Relaxed surfaces of GaAl3O6 (P-1)

Miller indices refer to the conventional cell with roughly a = 5.7 Å, b = 5.9 Å, c = 6.2 Å, alpha = 76.2°, beta = 76.3°, gamma = 90.0°. A slab's termination, or an adsorbate's site, needn't be the most stable one. Unless it was free, the lattice is the bulk crystal's, which may come from another functional.

A (001) slab (12 Al, 4 Ga and 24 O atoms), relaxed in r2SCAN+rVV10:
40
Lattice="5.6608 0 0 0.0011 5.8533 0 0 0 23.7425" pbc="T T F"
O 1.666 5.853 7.006
O 4.055 5.852 6.987
O 1.63 2.924 7.082
O 4.091 2.925 7.063
Al 2.863 1.465 7.288
Al 2.863 4.385 7.288
Al 0.025 2.925 7.886
Ga 0.026 5.851 7.857
O 0.012 1.504 8.935
O 0.015 4.346 8.932
O 2.885 1.41 9.098
O 2.882 4.44 9.095
Ga 2.849 2.926 10.112
Al 2.851 5.851 10.121
Al 0.088 1.455 10.799
Al 0.088 4.396 10.8
O 1.247 2.926 10.95
O 1.276 5.851 10.889
O 4.457 2.937 11.01
O 4.419 5.839 10.977
O 5.546 1.449 12.733
O 3.096 1.46 12.793
O 5.586 4.4 12.765
Al 4.255 2.931 12.943
O 3.068 4.388 12.854
Al 4.256 5.843 12.942
Ga 1.493 1.46 13.631
Al 1.493 4.388 13.622
O 1.457 2.975 14.645
O 1.462 5.799 14.647
O 4.328 0.039 14.81
O 4.33 2.882 14.808
Al 4.317 1.461 15.856
Ga 4.318 4.388 15.886
Al 1.479 0.001 16.455
Al 1.479 2.92 16.454
O 0.252 1.461 16.679
O 2.713 1.461 16.66
O 2.678 4.386 16.737
O 0.288 4.387 16.756
